Relaxed structures: R-3m CdCN2(11-20) on Fm-3m CaF2(110)

2 cells of CdCN2(11-20) on 3 of CaF2(110), with [1-10-1] along [001]; the film is strained by +5.0% and +0.0% in the plane and −2.6% along its normal. The learned potential PET-MAD placed the film on the substrate, for up to three pairs of terminations. DFT then relaxed up to 6 Å on each side of the interface, with the rest of the substrate held and the rest of the film rigid, and the same atoms of each slab alone.

The interface (22 C, 30 Ca, 22 Cd, 60 F and 44 N atoms), relaxed in r2SCAN+rVV10:
178
Lattice="0 5.4269 0 -11.5121 0 0 0 0 50.4" pbc="T T F"
F -11.509 1.426 6.81
F -7.672 1.426 6.81
F -3.835 1.426 6.81
F -11.509 4 6.818
F -7.671 4 6.818
F -3.834 4 6.818
Ca -9.591 2.713 6.998
Ca -5.753 2.713 6.998
Ca -1.916 2.713 6.998
Ca -11.511 0 8.669
Ca -7.673 0 8.669
Ca -3.836 0 8.669
F -9.591 1.349 8.772
F -5.754 1.349 8.772
F -1.917 1.349 8.772
F -9.591 4.078 8.774
F -5.754 4.078 8.774
F -1.916 4.078 8.774
F -11.511 1.355 10.656
F -7.673 1.355 10.656
F -3.836 1.355 10.656
Ca -9.593 2.713 10.692
Ca -5.755 2.713 10.692
Ca -1.918 2.713 10.692
F -7.674 4.071 10.657
F -3.836 4.071 10.657
F 0.001 4.071 10.657
Ca -7.675 0 12.586
Ca -3.837 0 12.586
Ca 0 0 12.586
F -9.593 1.357 12.586
F -5.756 1.357 12.586
F -1.919 1.357 12.586
F -9.593 4.07 12.586
F -5.756 4.07 12.586
F -1.919 4.07 12.586
F -7.675 1.357 14.505
F -3.837 1.357 14.505
F 0 1.357 14.505
Ca -9.593 2.713 14.505
Ca -5.756 2.713 14.505
Ca -1.919 2.713 14.505
F -7.675 4.07 14.505
F -3.837 4.07 14.505
F 0 4.07 14.505
Ca -7.675 0 16.423
Ca -3.837 0 16.423
Ca 0 0 16.423
F -9.593 1.357 16.423
F -5.756 1.357 16.423
F -1.919 1.357 16.423
F -9.593 4.07 16.423
F -5.756 4.07 16.423
F -1.919 4.07 16.423
F -7.675 1.357 18.342
F -3.837 1.357 18.342
F 0 1.357 18.342
Ca -9.593 2.713 18.342
Ca -5.756 2.713 18.342
Ca -1.919 2.713 18.342
F -7.675 4.07 18.342
F -3.837 4.07 18.342
F 0 4.07 18.342
Ca -11.499 0.009 20.204
F -1.925 1.346 20.237
F -1.931 4.082 20.223
Ca -3.859 5.414 20.233
F -9.54 1.385 20.265
F -5.819 1.364 20.317
F -9.568 4.082 20.284
F -5.76 4.062 20.261
Ca -7.675 5.425 20.266
F -3.879 1.321 22.118
F -11.441 1.363 22.051
Ca -1.917 2.7 22.149
F -3.848 4.014 22.124
F -0.022 4.058 22.062
F -7.586 4.046 22.194
Ca -5.729 2.668 22.306
Ca -9.632 2.795 22.259
F -7.78 1.382 22.373
Ca -0.103 0.018 23.851
F -1.915 1.266 23.85
F -9.591 4.479 23.906
Ca -3.691 5.36 23.945
F -1.838 4.046 24.01
Ca -7.522 5.347 24.049
F -5.654 1.228 24.234
F -5.632 4.062 24.241
F -10.446 1.818 24.499
N -3.247 0.159 26.387
Cd -11.083 2.548 26.514
N -7.65 5.157 26.455
C -2.547 1.177 26.55
C -8.233 4.064 26.611
Cd -5.442 5.362 26.643
N -1.825 2.139 26.713
N -8.831 3.02 26.73
Cd -2.512 3.937 28.033
N -0.142 4.197 28.049
C -11.13 5.307 28.114
N -10.609 0.99 28.176
Cd -8.252 1.288 28.152
C -5.385 2.627 28.225
N -4.895 3.751 28.198
N -5.874 1.503 28.264
N -2.949 0.11 29.823
C -2.481 1.249 29.861
N -2.018 2.39 29.895
Cd -11.161 2.611 29.881
N -8.78 2.849 29.925
C -8.279 3.974 29.898
N -7.774 5.095 29.867
Cd -5.356 5.324 29.933
N -10.617 1.014 31.586
Cd -8.26 1.254 31.582
N -5.9 1.494 31.582
C -5.381 2.612 31.584
N -4.86 3.728 31.586
Cd -2.504 3.968 31.582
N -0.144 4.208 31.582
C -11.137 5.325 31.584
N -3.022 0.138 33.301
C -2.503 1.255 33.303
N -1.982 2.371 33.306
Cd -11.138 2.611 33.302
N -8.778 2.851 33.301
C -8.259 3.968 33.303
N -7.739 5.085 33.306
Cd -5.382 5.324 33.302
N -10.617 1.014 35.025
Cd -8.26 1.254 35.022
N -5.9 1.494 35.021
C -5.381 2.612 35.023
N -4.86 3.728 35.025
Cd -2.504 3.968 35.022
N -0.144 4.208 35.021
C -11.137 5.325 35.023
N -3.022 0.138 36.741
C -2.503 1.255 36.743
N -1.982 2.371 36.745
Cd -11.138 2.611 36.741
N -8.778 2.851 36.741
C -8.259 3.968 36.743
N -7.739 5.085 36.745
Cd -5.382 5.324 36.741
N -10.617 1.014 38.464
Cd -8.26 1.254 38.461
N -5.9 1.494 38.46
C -5.381 2.612 38.462
N -4.86 3.728 38.464
Cd -2.504 3.968 38.461
N -0.144 4.208 38.46
C -11.137 5.325 38.462
Cd -11.136 2.614 40.108
Cd -5.38 5.327 40.108
N -3.009 0.136 40.177
C -2.501 1.258 40.176
N -1.992 2.379 40.185
N -8.765 2.849 40.177
C -8.257 3.971 40.176
N -7.748 5.092 40.185
N -10.552 0.989 41.827
N -5.952 1.543 41.812
C -5.374 2.623 41.831
N -4.796 3.703 41.827
N -0.196 4.256 41.812
C -11.13 5.337 41.831
Cd -8.252 1.266 42.035
Cd -2.496 3.979 42.035
Cd -11.127 2.627 43.348
Cd -5.371 5.34 43.348
N -3.203 0.269 43.559
C -2.492 1.274 43.571
N -1.78 2.279 43.566
N -8.959 2.982 43.559
C -8.248 3.987 43.571
N -7.536 4.992 43.566

The strained slab of R-3m CdCN2(11-20) alone (22 C, 22 Cd and 44 N atoms), relaxed in r2SCAN+rVV10:
88
Lattice="0 5.4269 0 -11.5121 0 0 0 0 30.24" pbc="T T F"
N -3.226 0.246 6.614
C -2.514 1.251 6.594
N -1.805 2.257 6.613
N -8.981 2.959 6.614
C -8.271 3.965 6.594
N -7.561 4.97 6.613
Cd -11.149 2.608 6.735
Cd -5.393 5.321 6.735
Cd -8.271 1.251 8.151
Cd -2.515 3.964 8.151
N -10.621 1.002 8.302
N -5.921 1.499 8.303
C -5.393 2.607 8.301
N -4.865 3.715 8.302
N -0.165 4.212 8.303
C -11.149 5.321 8.301
N -2.997 0.115 9.963
C -2.514 1.249 9.966
N -2.032 2.383 9.963
Cd -11.149 2.606 10.022
N -8.753 2.829 9.963
C -8.271 3.963 9.965
N -7.788 5.096 9.963
Cd -5.392 5.319 10.022
N -10.628 1.01 11.684
Cd -8.271 1.249 11.68
N -5.911 1.49 11.68
C -5.392 2.607 11.682
N -4.872 3.723 11.684
Cd -2.515 3.963 11.68
N -0.155 4.203 11.68
C -11.149 5.32 11.682
N -3.033 0.133 13.399
C -2.514 1.25 13.401
N -1.994 2.366 13.403
Cd -11.149 2.606 13.4
N -8.789 2.846 13.399
C -8.271 3.963 13.401
N -7.75 5.08 13.403
Cd -5.393 5.319 13.4
N -10.628 1.01 15.123
Cd -8.271 1.249 15.12
N -5.911 1.49 15.119
C -5.392 2.607 15.121
N -4.872 3.723 15.123
Cd -2.515 3.963 15.12
N -0.155 4.203 15.119
C -11.149 5.32 15.121
N -3.033 0.133 16.838
C -2.514 1.25 16.841
N -1.994 2.366 16.843
Cd -11.149 2.606 16.839
N -8.789 2.846 16.838
C -8.271 3.963 16.841
N -7.75 5.08 16.843
Cd -5.393 5.319 16.839
N -10.628 1.01 18.562
Cd -8.271 1.249 18.559
N -5.911 1.49 18.558
C -5.392 2.607 18.56
N -4.872 3.723 18.562
Cd -2.515 3.963 18.559
N -0.155 4.203 18.558
C -11.149 5.32 18.56
Cd -11.147 2.609 20.206
Cd -5.391 5.322 20.206
N -3.02 0.131 20.275
C -2.512 1.253 20.273
N -2.003 2.374 20.283
N -8.776 2.844 20.275
C -8.268 3.966 20.273
N -7.759 5.087 20.283
N -10.563 0.984 21.925
N -5.963 1.538 21.91
C -5.385 2.618 21.929
N -4.807 3.698 21.925
N -0.207 4.251 21.91
C -11.141 5.332 21.929
Cd -8.263 1.26 22.133
Cd -2.507 3.974 22.133
Cd -11.138 2.622 23.446
Cd -5.382 5.335 23.446
N -3.214 0.264 23.657
C -2.503 1.269 23.669
N -1.791 2.273 23.664
N -8.97 2.977 23.657
C -8.259 3.982 23.669
N -7.547 4.987 23.664
